Relaxed structures: P4mm BaTiO3(110) on Fm-3m CaF2(110)

1 cell of BaTiO3(110) on 1 of CaF2(110), with [001] along [1-10]; the film is strained by −3.5% and −5.0% in the plane and +2.8% along its normal. The learned potential PET-MAD placed the film on the substrate, for up to three pairs of terminations. DFT then relaxed up to 6 Å on each side of the interface, with the rest of the substrate held and the rest of the film rigid, and the same atoms of each slab alone.

The strained slab of P4mm BaTiO3(110) alone (7 Ba, 21 O and 7 Ti atoms), relaxed in r2SCAN+rVV10:
35
Lattice="3.8374 0 0 0 5.4269 0 0 0 33.6" pbc="T T F"
O 3.834 1.042 6.916
Ba 1.915 2.376 7.967
O 1.915 4.928 8.078
Ti 3.834 5.281 8.204
O 3.834 0.992 9.613
O 3.834 3.649 9.554
O 1.916 2.358 11.02
Ti 3.83 2.452 11.016
Ba 1.913 5.104 11.039
O 3.835 3.734 12.447
O 3.836 1.007 12.482
Ba 1.907 2.396 13.907
O 1.925 5.112 13.907
Ti 3.81 5.107 13.906
O 3.836 3.755 15.35
O 0 1.04 15.356
O 1.925 2.399 16.797
Ti 3.81 2.394 16.796
Ba 1.907 5.109 16.797
O 3.836 1.041 18.24
O 0 3.754 18.246
Ba 1.907 2.396 19.687
O 1.925 5.112 19.688
Ti 3.81 5.107 19.686
O 0 1.04 21.136
O 3.836 3.755 21.13
Ba 1.912 5.14 22.546
O 1.918 2.389 22.58
Ti 3.826 2.484 22.587
O 3.834 1.029 23.994
O 3.836 3.684 24.038
Ti 3.833 5.312 25.389
O 1.918 4.957 25.522
Ba 1.916 2.405 25.643
O 3.837 1.062 26.691
